Relaxed structures from a DFT study of Cl on N's site in free-standing monolayer ZrNCl (β)

They can include metastable forms and reference structures, such as a clean host or a free molecule. Learned potentials proposed many of the starting structures, and made any amorphous part.

A slab (Cl55N53Zr54, charge +2), relaxed in r2SCAN+rVV10:
162
Lattice="16.2167 9.3627 0 -16.2167 9.3627 0 0 0 22" pbc="T T F"
Cl -9.014 5.216 7.843
Cl -5.379 5.186 7.846
Cl 8.982 5.186 7.846
Cl -7.222 8.32 7.843
Cl -3.593 8.306 7.832
Cl 0.01 8.312 7.843
Cl 3.594 8.312 7.844
Cl 7.196 8.306 7.832
Cl 10.826 8.32 7.843
Cl -5.425 11.443 7.832
Cl 9.029 11.442 7.832
Cl -1.793 11.461 7.832
Cl 1.802 11.475 7.846
Cl 5.397 11.461 7.832
Cl -3.599 14.579 7.843
Cl -3.544 2.071 7.88
Cl 0.012 2.073 7.856
Cl 3.591 2.073 7.857
Cl 1.802 5.144 7.902
Cl -1.764 5.154 7.88
Cl 5.367 5.155 7.88
Cl -14.415 8.337 7.857
Cl -10.861 8.351 7.902
Cl 14.464 8.351 7.902
Cl -9.07 11.434 7.88
Cl 0.022 14.621 7.88
Cl 3.582 14.621 7.88
Zr 1.802 1.04 9.49
Zr -7.193 4.155 9.623
Zr -8.992 7.272 9.646
Zr -5.393 7.273 9.623
Zr -1.801 7.291 9.628
Zr 1.802 7.303 9.647
Zr 5.404 7.292 9.628
Zr 8.997 7.273 9.623
Zr 12.595 7.272 9.646
Zr -7.2 10.398 9.628
Zr -3.604 10.403 9.612
Zr 0.002 10.419 9.623
Zr 3.601 10.419 9.623
Zr 7.207 10.403 9.612
Zr 10.804 10.398 9.628
Zr -5.42 13.518 9.623
Zr -1.81 13.521 9.628
Zr 5.414 13.52 9.628
Zr -3.584 4.15 9.656
Zr 0.013 4.17 9.701
Zr 3.591 4.17 9.701
Zr 7.188 4.15 9.657
Zr -12.599 7.289 9.701
Zr -10.81 10.388 9.701
Zr 14.414 10.388 9.701
Zr 1.802 13.547 9.657
Zr -0.014 16.652 9.701
N -5.384 3.116 10.099
N -10.799 6.237 10.118
N -7.193 6.234 10.09
N -3.589 6.226 10.099
N 7.192 6.226 10.099
N 10.796 6.233 10.09
N 0.002 6.255 10.117
N 3.602 6.255 10.118
N -8.999 9.355 10.118
N -5.399 9.353 10.08
N -1.797 9.374 10.08
N 1.802 9.38 10.09
N 5.4 9.374 10.08
N 9.002 9.353 10.08
N 12.603 9.355 10.118
N -7.229 12.479 10.099
N -3.616 12.483 10.08
N 0.007 12.505 10.099
N 3.597 12.505 10.099
N 7.219 12.483 10.08
N -1.814 15.6 10.118
N 0.045 0.026 10.223
N -1.757 3.095 10.172
N 1.801 3.069 10.224
N 5.361 3.095 10.172
N -12.658 9.39 10.223
N 1.802 15.657 10.173
N -7.195 4.152 11.795
N -3.59 4.154 11.826
N 7.194 4.153 11.826
N -8.979 7.265 11.82
N -5.391 7.276 11.794
N -1.818 7.313 11.801
N 1.802 7.317 11.82
N 5.422 7.314 11.801
N 8.995 7.276 11.795
N 12.583 7.265 11.82
N -7.172 10.402 11.801
N -3.604 10.403 11.785
N -0.002 10.419 11.795
N 3.605 10.419 11.795
N 7.207 10.403 11.785
N 10.776 10.402 11.801
N -5.418 13.515 11.795
N -1.821 13.495 11.801
N 1.802 13.54 11.826
N 5.424 13.495 11.801
N -0.004 4.246 11.883
N 3.607 4.245 11.883
N -10.737 10.365 11.883
N 14.341 10.364 11.883
N -0.071 16.6 11.883
N 3.674 16.6 11.883
Cl 1.802 1.04 12.061
Zr -1.826 3.135 12.325
Zr 5.43 3.135 12.325
Zr -7.177 6.225 12.262
Zr -3.604 6.249 12.269
Zr 7.207 6.249 12.269
Zr 10.781 6.225 12.263
Zr -0.03 6.339 12.286
Zr 3.634 6.339 12.286
Zr -8.91 9.341 12.287
Zr 12.514 9.341 12.287
Zr -5.38 9.354 12.255
Zr -1.807 9.389 12.256
Zr 1.802 9.398 12.262
Zr 5.411 9.39 12.256
Zr 8.983 9.354 12.256
Zr -7.201 12.48 12.269
Zr -3.624 12.466 12.256
Zr -0.007 12.48 12.269
Zr 3.61 12.48 12.269
Zr 7.228 12.466 12.256
Zr 10.805 12.48 12.269
Zr -1.871 15.53 12.287
Zr 5.474 15.53 12.287
Zr 1.802 15.577 12.325
Zr 1.801 3.456 12.443
Zr -12.323 9.196 12.445
Zr 15.927 9.195 12.445
Cl -0.063 2.118 14.136
Cl 3.667 2.115 14.136
Cl -5.401 5.199 14.057
Cl -1.82 5.238 14.082
Cl 5.423 5.237 14.082
Cl 9.004 5.199 14.057
Cl -7.161 8.311 14.067
Cl -3.601 8.333 14.053
Cl 7.205 8.333 14.053
Cl 10.765 8.311 14.067
Cl -0.013 8.369 14.067
Cl 3.617 8.368 14.067
Cl -8.969 11.441 14.082
Cl -5.398 11.436 14.053
Cl -1.812 11.441 14.053
Cl 1.802 11.45 14.057
Cl 5.416 11.441 14.053
Cl 9.002 11.436 14.053
Cl 12.573 11.441 14.082
Cl -3.637 14.53 14.067
Cl -0.023 14.532 14.082
Cl 3.626 14.532 14.082
Cl 7.24 14.53 14.067
Cl 1.802 17.613 14.136
Cl 1.801 5.35 14.167
Cl -10.683 8.25 14.167
Cl 14.287 8.249 14.168

A slab (Cl55N53Zr54, charge +2), relaxed in r2SCAN+rVV10:
162
Lattice="16.2167 9.3627 0 -16.2167 9.3627 0 0 0 22" pbc="T T F"
Cl -0.109 2.018 7.63
Cl -12.504 11.381 7.63
Cl -9.001 5.209 7.748
Cl 1.801 5.286 7.728
Cl -3.6 8.306 7.75
Cl 7.204 8.305 7.75
Cl -5.443 11.444 7.75
Cl -1.808 11.447 7.742
Cl 1.802 11.447 7.747
Cl 5.411 11.447 7.741
Cl 9.046 11.444 7.75
Cl -3.612 14.571 7.748
Cl 1.802 17.634 7.666
Cl -3.541 2.088 7.793
Cl -5.37 5.189 7.761
Cl -1.76 5.17 7.777
Cl 5.364 5.17 7.777
Cl 8.973 5.189 7.761
Cl -10.845 8.336 7.783
Cl -7.229 8.327 7.754
Cl 0.001 8.308 7.764
Cl 3.602 8.308 7.764
Cl 10.832 8.327 7.754
Cl -9.072 11.451 7.792
Cl 0.007 14.588 7.757
Cl 3.596 14.588 7.757
Cl -1.768 17.699 7.783
Zr 1.802 1.071 9.199
Zr 0.07 4.15 9.542
Zr -7.179 4.157 9.536
Zr 3.534 4.15 9.541
Zr -9.001 7.277 9.543
Zr -5.399 7.275 9.535
Zr -1.801 7.282 9.542
Zr 5.405 7.283 9.542
Zr 9.002 7.275 9.535
Zr 12.604 7.277 9.543
Zr -7.223 10.403 9.542
Zr -3.617 10.402 9.527
Zr -0.004 10.408 9.532
Zr 3.608 10.408 9.531
Zr 7.22 10.402 9.526
Zr 10.827 10.403 9.542
Zr -5.434 13.52 9.536
Zr -1.817 13.517 9.526
Zr 1.802 13.527 9.533
Zr 5.421 13.517 9.526
Zr -1.769 1.036 9.578
Zr -3.554 4.152 9.572
Zr 7.157 4.152 9.571
Zr -12.608 7.282 9.552
Zr 1.802 7.291 9.557
Zr -10.844 10.398 9.578
Zr -0.005 16.645 9.553
N 1.802 3.046 9.696
N -5.36 3.125 10.014
N -10.806 6.237 10.001
N -7.198 6.237 9.997
N -3.59 6.225 10.011
N 0.006 6.226 10.042
N 3.597 6.226 10.042
N 7.194 6.225 10.01
N 10.801 6.237 9.997
N -9.033 9.367 10.018
N -5.417 9.357 9.994
N -1.807 9.367 9.993
N 1.802 9.365 10.005
N 5.41 9.367 9.993
N 9.02 9.357 9.994
N 12.636 9.367 10.018
N -7.253 12.488 10.014
N -3.626 12.484 9.989
N 0 12.494 9.992
N 3.604 12.494 9.992
N 7.23 12.484 9.989
N -1.808 15.6 10.002
N 1.802 15.632 10.023
N -1.696 3.116 10.079
N 5.299 3.116 10.078
N -16.134 9.387 10.064
N -12.696 9.386 10.063
N -3.541 4.145 11.735
N 7.144 4.144 11.735
N -7.18 4.153 11.704
N -8.992 7.272 11.713
N -5.393 7.276 11.705
N -1.813 7.304 11.709
N 1.802 7.302 11.749
N 5.416 7.304 11.709
N 8.996 7.276 11.705
N 12.595 7.272 11.713
N -7.204 10.401 11.711
N -3.615 10.404 11.697
N -0.004 10.415 11.699
N 3.608 10.416 11.699
N 7.219 10.404 11.697
N 10.808 10.401 11.711
N -5.434 13.516 11.704
N -1.821 13.503 11.698
N 1.802 13.533 11.703
N 5.425 13.503 11.697
N -0.046 16.614 11.733
N 3.649 16.614 11.732
Cl 1.802 1.361 11.815
N -10.801 10.379 11.764
N 14.404 10.379 11.764
N 0.178 4.174 11.861
N 3.425 4.175 11.861
Zr -5.383 3.118 12.175
Zr -1.755 3.131 12.22
Zr 5.358 3.131 12.219
Zr -7.186 6.23 12.165
Zr -3.601 6.245 12.176
Zr 7.205 6.245 12.176
Zr 10.789 6.23 12.165
Zr -0.023 6.321 12.175
Zr 3.627 6.322 12.174
Zr -12.438 9.234 12.245
Zr -8.963 9.349 12.181
Zr 12.567 9.349 12.181
Zr -5.401 9.358 12.164
Zr -1.814 9.388 12.162
Zr 1.802 9.399 12.171
Zr 5.418 9.389 12.161
Zr 9.004 9.358 12.164
Zr -7.23 12.481 12.174
Zr -3.63 12.474 12.159
Zr -0.009 12.483 12.159
Zr 3.613 12.484 12.159
Zr 7.234 12.474 12.159
Zr -1.851 15.552 12.169
Zr 1.802 15.575 12.173
Zr 5.454 15.552 12.168
Zr -0.176 18.598 12.245
Zr 1.802 3.605 12.957
Cl -14.414 8.367 13.927
Cl -3.593 2.075 13.973
Cl -5.383 5.195 13.96
Cl -1.778 5.226 13.979
Cl 5.381 5.226 13.978
Cl 8.986 5.195 13.959
Cl -10.764 8.272 14.007
Cl -7.191 8.313 13.964
Cl -3.603 8.328 13.958
Cl 7.206 8.328 13.958
Cl 10.794 8.313 13.964
Cl -0.024 8.373 13.964
Cl 3.628 8.373 13.964
Cl -9.021 11.438 13.973
Cl -5.418 11.439 13.956
Cl 9.021 11.438 13.956
Cl -1.813 11.45 13.952
Cl 1.802 11.46 13.953
Cl 5.416 11.45 13.952
Cl -3.627 14.544 13.96
Cl 7.229 14.544 13.96
Cl -0.004 14.561 13.959
Cl 3.608 14.561 13.958
Cl -1.85 17.634 14.008
Cl -0.073 2.055 14.162
Cl -12.541 11.42 14.163
Cl 1.8 5.563 14.37

A slab (Cl55N53Zr54), relaxed in r2SCAN+rVV10:
162
Lattice="16.2167 9.3627 0 -16.2167 9.3627 0 0 0 22" pbc="T T F"
Cl -9.013 5.216 7.824
Cl -5.379 5.188 7.832
Cl 8.982 5.188 7.831
Cl -14.415 8.345 7.85
Cl -7.219 8.32 7.828
Cl -3.594 8.31 7.814
Cl 0.01 8.315 7.833
Cl 3.593 8.315 7.833
Cl 7.197 8.31 7.814
Cl 10.822 8.32 7.828
Cl -5.424 11.443 7.817
Cl 9.027 11.444 7.817
Cl -1.794 11.464 7.818
Cl 1.801 11.479 7.827
Cl 5.397 11.464 7.818
Cl -3.601 14.579 7.824
Cl -3.548 2.072 7.862
Cl 0.018 2.073 7.856
Cl 3.585 2.073 7.856
Cl 1.802 5.146 7.898
Cl -1.762 5.158 7.873
Cl 5.365 5.158 7.873
Cl -10.861 8.355 7.892
Cl 14.464 8.354 7.892
Cl -9.065 11.434 7.862
Cl 0.019 14.623 7.865
Cl 3.583 14.623 7.865
Zr 1.802 1.042 9.518
Zr -7.195 4.158 9.628
Zr -5.389 7.276 9.629
Zr -1.805 7.297 9.638
Zr 5.408 7.297 9.638
Zr 8.991 7.276 9.629
Zr -7.202 10.401 9.634
Zr -3.604 10.402 9.617
Zr 0.005 10.424 9.629
Zr 3.598 10.424 9.629
Zr 7.206 10.402 9.617
Zr 10.805 10.401 9.634
Zr -5.419 13.521 9.628
Zr -1.815 13.524 9.632
Zr 5.417 13.524 9.632
Zr -3.584 4.148 9.663
Zr 7.187 4.148 9.663
Zr 0.019 4.176 9.72
Zr 3.584 4.176 9.72
Zr -12.601 7.292 9.707
Zr -8.989 7.27 9.651
Zr 1.801 7.298 9.66
Zr 12.592 7.27 9.651
Zr -10.803 10.393 9.709
Zr 14.406 10.393 9.709
Zr 1.801 13.547 9.661
Zr -0.013 16.655 9.707
N -5.393 3.121 10.089
N -10.802 6.24 10.106
N -7.185 6.236 10.081
N -3.591 6.223 10.091
N 7.194 6.223 10.09
N 10.788 6.236 10.081
N -0.01 6.27 10.111
N 3.613 6.27 10.111
N -8.991 9.345 10.107
N 12.594 9.345 10.107
N -5.403 9.357 10.072
N -1.792 9.384 10.072
N 1.801 9.382 10.081
N 5.394 9.384 10.072
N 9.005 9.358 10.072
N -7.221 12.484 10.089
N -3.617 12.477 10.071
N 0 12.513 10.089
N 3.603 12.513 10.089
N 7.22 12.478 10.071
N -1.812 15.603 10.106
N 0.034 0.035 10.216
N -1.757 3.099 10.159
N 1.802 3.06 10.221
N 5.36 3.099 10.159
N -12.648 9.398 10.217
N 1.801 15.651 10.156
N -7.189 4.15 11.796
N -3.601 4.172 11.828
N 7.204 4.172 11.828
N -8.975 7.275 11.821
N -5.401 7.275 11.798
N -1.81 7.315 11.805
N 1.801 7.345 11.826
N 5.413 7.315 11.805
N 9.003 7.275 11.798
N 12.578 7.275 11.821
N -7.161 10.4 11.803
N -3.605 10.414 11.788
N -0.013 10.421 11.797
N 3.616 10.421 11.797
N 7.208 10.414 11.787
N 10.763 10.4 11.803
N -5.425 13.512 11.796
N -1.815 13.491 11.802
N 5.418 13.491 11.802
N 1.802 13.552 11.826
N -0.045 4.232 11.894
N 3.648 4.232 11.894
N -10.74 10.356 11.886
N 14.343 10.356 11.886
N -0.082 16.583 11.881
N 3.685 16.583 11.881
Cl 1.802 1.062 12.102
Zr -5.376 9.354 12.246
Zr -1.81 9.389 12.246
Zr 5.413 9.389 12.246
Zr 8.979 9.354 12.246
Zr -3.624 12.473 12.246
Zr 7.227 12.473 12.246
Zr -1.838 3.13 12.314
Zr -7.181 6.224 12.253
Zr -3.601 6.257 12.26
Zr -0.02 6.33 12.272
Zr 3.623 6.33 12.272
Zr 7.204 6.257 12.26
Zr -8.911 9.346 12.275
Zr 12.514 9.346 12.275
Zr 1.801 9.411 12.252
Zr -10.776 12.493 12.314
Zr -7.206 12.479 12.258
Zr -0.002 12.485 12.259
Zr 3.605 12.484 12.259
Zr 10.809 12.479 12.258
Zr -1.875 15.533 12.274
Zr 5.478 15.533 12.275
Zr -5.433 15.587 12.253
Zr 1.801 15.594 12.311
Zr 1.801 3.491 12.436
Zr -12.339 9.202 12.418
Zr -0.274 18.565 12.418
Cl -5.405 5.202 14.066
Cl -1.83 5.246 14.093
Cl 5.433 5.246 14.093
Cl 9.008 5.202 14.066
Cl -7.163 8.314 14.075
Cl -3.603 8.338 14.067
Cl 7.206 8.338 14.067
Cl 10.766 8.314 14.075
Cl -0.015 8.372 14.072
Cl 3.618 8.372 14.073
Cl -8.962 11.44 14.096
Cl -5.396 11.439 14.062
Cl -1.813 11.445 14.061
Cl 5.416 11.444 14.061
Cl 8.999 11.439 14.062
Cl 12.565 11.44 14.096
Cl 1.801 11.457 14.071
Cl -3.637 14.533 14.079
Cl -0.025 14.53 14.09
Cl 3.628 14.53 14.09
Cl 7.24 14.533 14.079
Cl -0.074 2.138 14.152
Cl 3.678 2.138 14.152
Cl 1.802 5.364 14.186
Cl -10.693 8.253 14.167
Cl 14.296 8.253 14.166
Cl 1.801 17.602 14.16

A slab (Cl55N53Zr54), relaxed in r2SCAN+rVV10:
162
Lattice="16.2167 9.3627 0 -16.2167 9.3627 0 0 0 22" pbc="T T F"
Cl -9.01 5.213 7.832
Cl -5.373 5.183 7.827
Cl -7.218 8.317 7.832
Cl -3.589 8.305 7.817
Cl 0.012 8.312 7.823
Cl 3.596 8.313 7.828
Cl 7.199 8.306 7.817
Cl 10.826 8.318 7.823
Cl -5.421 11.441 7.814
Cl 9.033 11.44 7.817
Cl -1.792 11.459 7.817
Cl 1.804 11.473 7.831
Cl 5.401 11.458 7.813
Cl -7.232 14.548 7.831
Cl -3.6 14.575 7.828
Cl -3.542 2.068 7.865
Cl 0.019 2.07 7.85
Cl 1.805 5.143 7.891
Cl -1.76 5.154 7.865
Cl 5.37 5.159 7.861
Cl -14.412 8.343 7.856
Cl -10.858 8.35 7.897
Cl -12.629 11.432 7.856
Cl -9.066 11.431 7.872
Cl 0.02 14.616 7.861
Cl 3.586 14.62 7.872
Cl -1.749 17.712 7.891
Zr -14.412 10.402 9.519
Zr -7.186 4.155 9.629
Zr -5.389 7.267 9.629
Zr -1.795 7.292 9.632
Zr 5.408 7.288 9.634
Zr 9.001 7.272 9.628
Zr -7.192 10.398 9.637
Zr -3.604 10.403 9.617
Zr 0.004 10.415 9.627
Zr 3.608 10.421 9.629
Zr 7.207 10.404 9.617
Zr 10.806 10.392 9.632
Zr -5.419 13.512 9.629
Zr -1.806 13.52 9.633
Zr 5.418 13.513 9.637
Zr -3.583 4.149 9.66
Zr 7.187 4.15 9.663
Zr 0.016 4.167 9.707
Zr 3.6 4.174 9.708
Zr -12.59 7.291 9.72
Zr -8.995 7.274 9.66
Zr 1.803 7.305 9.65
Zr 12.594 7.27 9.651
Zr -10.808 10.379 9.72
Zr 14.418 10.387 9.707
Zr 1.801 13.548 9.662
Zr -0.013 16.642 9.708
N -5.379 3.106 10.088
N -7.19 6.232 10.081
N -3.578 6.227 10.088
N 7.201 6.231 10.089
N 0.004 6.251 10.106
N 3.598 6.267 10.107
N -5.392 9.343 10.072
N -8.98 9.357 10.111
N -1.8 9.377 10.071
N 1.809 9.385 10.081
N 5.404 9.368 10.071
N 8.998 9.354 10.071
N 12.607 9.356 10.106
N -7.23 12.482 10.09
N -3.609 12.483 10.071
N 0.007 12.495 10.088
N 3.594 12.504 10.09
N 7.232 12.482 10.072
N -5.421 15.587 10.081
N -1.826 15.597 10.107
N 5.426 15.582 10.111
N -1.761 3.098 10.156
N 1.815 3.074 10.216
N -16.168 9.375 10.216
N -12.665 9.392 10.22
N -10.853 12.456 10.159
N 1.805 15.654 10.159
N -3.579 4.147 11.826
N -8.954 7.25 11.826
N -5.383 7.284 11.796
N -1.823 7.31 11.802
N 1.813 7.315 11.821
N 5.427 7.324 11.803
N 8.991 7.272 11.796
N -7.174 10.394 11.805
N -3.593 10.398 11.787
N 0 10.425 11.796
N 3.601 10.411 11.797
N 7.218 10.396 11.787
N 10.777 10.408 11.802
N -9.001 13.516 11.828
N -5.414 13.523 11.797
N -1.828 13.485 11.802
N 1.813 13.52 11.828
N 5.431 13.499 11.805
N 9.019 13.504 11.796
N -3.627 16.618 11.821
N 3.599 4.247 11.886
N -0.011 4.262 11.88
N -10.727 10.406 11.893
N 14.322 10.364 11.881
N -0.075 16.605 11.886
N 3.643 16.57 11.893
Cl -14.394 10.391 12.103
Zr -5.378 9.356 12.246
Zr -1.801 9.385 12.245
Zr 5.413 9.393 12.245
Zr 8.991 9.351 12.245
Zr -3.626 12.462 12.245
Zr 7.228 12.463 12.246
Zr -5.405 3.119 12.258
Zr -1.81 3.126 12.311
Zr 5.432 3.147 12.314
Zr -7.165 6.218 12.252
Zr -3.601 6.243 12.258
Zr 7.205 6.246 12.258
Zr 10.783 6.227 12.253
Zr -0.025 6.34 12.274
Zr 3.638 6.336 12.275
Zr -8.922 9.336 12.271
Zr 12.516 9.336 12.274
Zr 1.8 9.395 12.252
Zr -7.195 12.474 12.26
Zr -0.004 12.484 12.258
Zr 3.618 12.478 12.26
Zr -1.865 15.528 12.275
Zr 5.473 15.543 12.271
Zr 1.793 15.569 12.314
Zr 1.801 3.438 12.418
Zr -12.292 9.177 12.436
Zr 15.941 9.205 12.418
Cl -5.393 5.194 14.071
Cl -1.818 5.24 14.09
Cl 5.427 5.245 14.096
Cl 9.01 5.201 14.066
Cl -7.156 8.31 14.073
Cl -3.596 8.331 14.061
Cl 7.209 8.333 14.062
Cl 10.768 8.309 14.079
Cl -0.01 8.366 14.079
Cl 3.619 8.365 14.075
Cl -8.957 11.446 14.093
Cl -5.391 11.435 14.067
Cl -1.81 11.437 14.062
Cl 1.803 11.443 14.066
Cl 5.42 11.435 14.067
Cl 9.006 11.433 14.061
Cl 12.572 11.439 14.09
Cl -3.633 14.53 14.075
Cl -0.026 14.524 14.096
Cl 3.628 14.518 14.093
Cl 7.244 14.526 14.073
Cl -0.071 2.122 14.16
Cl 1.801 5.339 14.165
Cl -10.67 8.24 14.187
Cl 14.296 8.255 14.166
Cl -12.526 11.482 14.154
Cl 1.812 17.591 14.153

A slab (Cl55N53Zr54, net moment 2 μB), relaxed in r2SCAN+rVV10:
162
Lattice="16.2167 9.3627 0 -16.2167 9.3627 0 0 0 22" pbc="T T F"
Cl -9.014 5.215 7.833
Cl -5.379 5.187 7.836
Cl 8.98 5.187 7.836
Cl -7.222 8.32 7.834
Cl -3.594 8.308 7.822
Cl 0.008 8.314 7.834
Cl 3.592 8.314 7.834
Cl 7.195 8.308 7.822
Cl 10.822 8.32 7.834
Cl -5.426 11.443 7.822
Cl 9.027 11.443 7.822
Cl -1.796 11.461 7.822
Cl 1.8 11.476 7.835
Cl 5.396 11.461 7.822
Cl -3.602 14.578 7.834
Cl -3.546 2.071 7.873
Cl 0.016 2.072 7.863
Cl 3.583 2.073 7.862
Cl 1.8 5.144 7.901
Cl -1.765 5.157 7.873
Cl 5.365 5.158 7.873
Cl -14.417 8.346 7.862
Cl -10.863 8.353 7.9
Cl 14.463 8.353 7.901
Cl -9.07 11.434 7.872
Cl 0.018 14.622 7.872
Cl 3.582 14.622 7.872
Zr 1.8 1.042 9.528
Zr -7.194 4.156 9.634
Zr -5.394 7.273 9.634
Zr -1.803 7.294 9.641
Zr 5.404 7.294 9.64
Zr 8.994 7.273 9.634
Zr -7.201 10.399 9.64
Zr -3.606 10.404 9.623
Zr 0 10.421 9.634
Zr 3.6 10.421 9.634
Zr 7.206 10.404 9.623
Zr 10.801 10.399 9.641
Zr -5.423 13.518 9.634
Zr -1.813 13.521 9.64
Zr 5.413 13.521 9.64
Zr -3.585 4.151 9.669
Zr 0.01 4.173 9.719
Zr 3.59 4.174 9.719
Zr 7.186 4.151 9.668
Zr -12.599 7.288 9.718
Zr -8.993 7.273 9.659
Zr 1.8 7.304 9.66
Zr 12.593 7.273 9.66
Zr -10.81 10.388 9.718
Zr 14.41 10.388 9.719
Zr 1.8 13.549 9.668
Zr -0.017 16.651 9.719
N -5.387 3.117 10.095
N -10.795 6.233 10.114
N -7.191 6.233 10.087
N -3.591 6.228 10.096
N 7.191 6.228 10.095
N 10.791 6.232 10.087
N -0.002 6.264 10.115
N 3.602 6.264 10.115
N -8.993 9.354 10.114
N -5.398 9.353 10.077
N -1.799 9.377 10.077
N 1.8 9.385 10.087
N 5.399 9.377 10.077
N 8.998 9.353 10.077
N 12.594 9.354 10.115
N -7.229 12.48 10.095
N -3.619 12.482 10.077
N 0.004 12.505 10.095
N 3.596 12.505 10.095
N 7.22 12.483 10.077
N -1.822 15.596 10.115
N 0.043 0.027 10.226
N -1.762 3.098 10.166
N 1.801 3.07 10.227
N 5.362 3.098 10.166
N -12.659 9.39 10.226
N 1.8 15.654 10.165
N -3.6 4.159 11.834
N 7.201 4.159 11.834
N -8.975 7.262 11.828
N -5.393 7.278 11.803
N -1.821 7.318 11.809
N 1.8 7.326 11.828
N 5.421 7.318 11.809
N 8.992 7.278 11.802
N 12.575 7.262 11.829
N -7.171 10.402 11.809
N -3.606 10.404 11.793
N -0.005 10.42 11.802
N 3.605 10.42 11.802
N 7.206 10.404 11.793
N 10.771 10.402 11.809
N -5.419 13.515 11.802
N -1.825 13.493 11.809
N 1.8 13.531 11.834
N 5.425 13.493 11.809
N 9.019 13.515 11.802
N -0.02 4.249 11.893
N 3.621 4.249 11.893
N -10.729 10.378 11.893
N 14.329 10.377 11.893
N -0.067 16.587 11.893
N 3.667 16.586 11.893
Cl 1.8 1.042 12.113
Zr -1.828 3.136 12.32
Zr 5.429 3.136 12.32
Zr -7.178 6.225 12.258
Zr -3.604 6.25 12.265
Zr 7.204 6.25 12.265
Zr 10.777 6.225 12.258
Zr -0.029 6.337 12.28
Zr 3.629 6.337 12.28
Zr -8.916 9.341 12.28
Zr 12.516 9.34 12.28
Zr -5.382 9.355 12.252
Zr -1.809 9.391 12.252
Zr 1.8 9.401 12.258
Zr 5.409 9.391 12.251
Zr 8.982 9.355 12.251
Zr -7.204 12.48 12.265
Zr -3.626 12.467 12.251
Zr -0.009 12.483 12.265
Zr 3.609 12.483 12.265
Zr 7.226 12.467 12.251
Zr 10.804 12.48 12.265
Zr -1.871 15.535 12.28
Zr 5.471 15.535 12.28
Zr 1.8 15.577 12.32
Zr 1.8 3.457 12.431
Zr -12.325 9.196 12.43
Zr 15.926 9.197 12.431
Cl -5.404 5.201 14.074
Cl -1.826 5.244 14.099
Cl 5.427 5.245 14.099
Cl 9.005 5.201 14.073
Cl -7.163 8.312 14.082
Cl -3.604 8.335 14.069
Cl 7.204 8.336 14.069
Cl 10.763 8.313 14.082
Cl -0.015 8.37 14.082
Cl 3.615 8.37 14.081
Cl -8.962 11.443 14.099
Cl -5.398 11.437 14.069
Cl -1.815 11.44 14.069
Cl 1.8 11.448 14.073
Cl 5.415 11.44 14.069
Cl 8.998 11.437 14.069
Cl 12.563 11.443 14.099
Cl -3.638 14.531 14.082
Cl -0.027 14.525 14.099
Cl 3.628 14.524 14.099
Cl 7.238 14.531 14.082
Cl -0.083 2.128 14.164
Cl 3.684 2.127 14.164
Cl 1.8 5.351 14.178
Cl -10.686 8.251 14.178
Cl 14.286 8.251 14.178
Cl 1.8 17.594 14.163
